Relaxed crystal structures

Mn4AlSi3 (R3), relaxed in r2SCAN:
{"group": "R3", "cell": {"a": 6.477, "c": 8.151}, "sites": [["Mn", "3a", 0, 0, 0.142], ["Mn", "9b", 0.0788, 0.652, 0.2739], ["Al", "3a", 0, 0, 0.8399], ["Si", "9b", 0.2773, 0.041, 0.3773]]}

Mn2Si (P4/nmm), relaxed in r2SCAN:
{"group": "P4/nmm", "origin": 1, "cell": {"a": 3.629, "c": 6.252}, "sites": [["Mn", "2a", 0, 0, 0], ["Mn", "2c", 0, 0.5, 0.346], ["Si", "2c", 0, 0.5, 0.7451]]}

Mn6Al9Si (P4/mmm), relaxed in r2SCAN:
{"group": "P4/mmm", "cell": {"a": 3.826, "c": 15.124}, "sites": [["Mn", "1a", 0, 0, 0], ["Mn", "1d", 0.5, 0.5, 0.5], ["Mn", "2g", 0, 0, 0.2473], ["Mn", "2h", 0.5, 0.5, 0.2519], ["Si", "1c", 0.5, 0.5, 0], ["Al", "1b", 0, 0, 0.5], ["Al", "4i", 0, 0.5, 0.1306], ["Al", "4i", 0, 0.5, 0.3686]]}
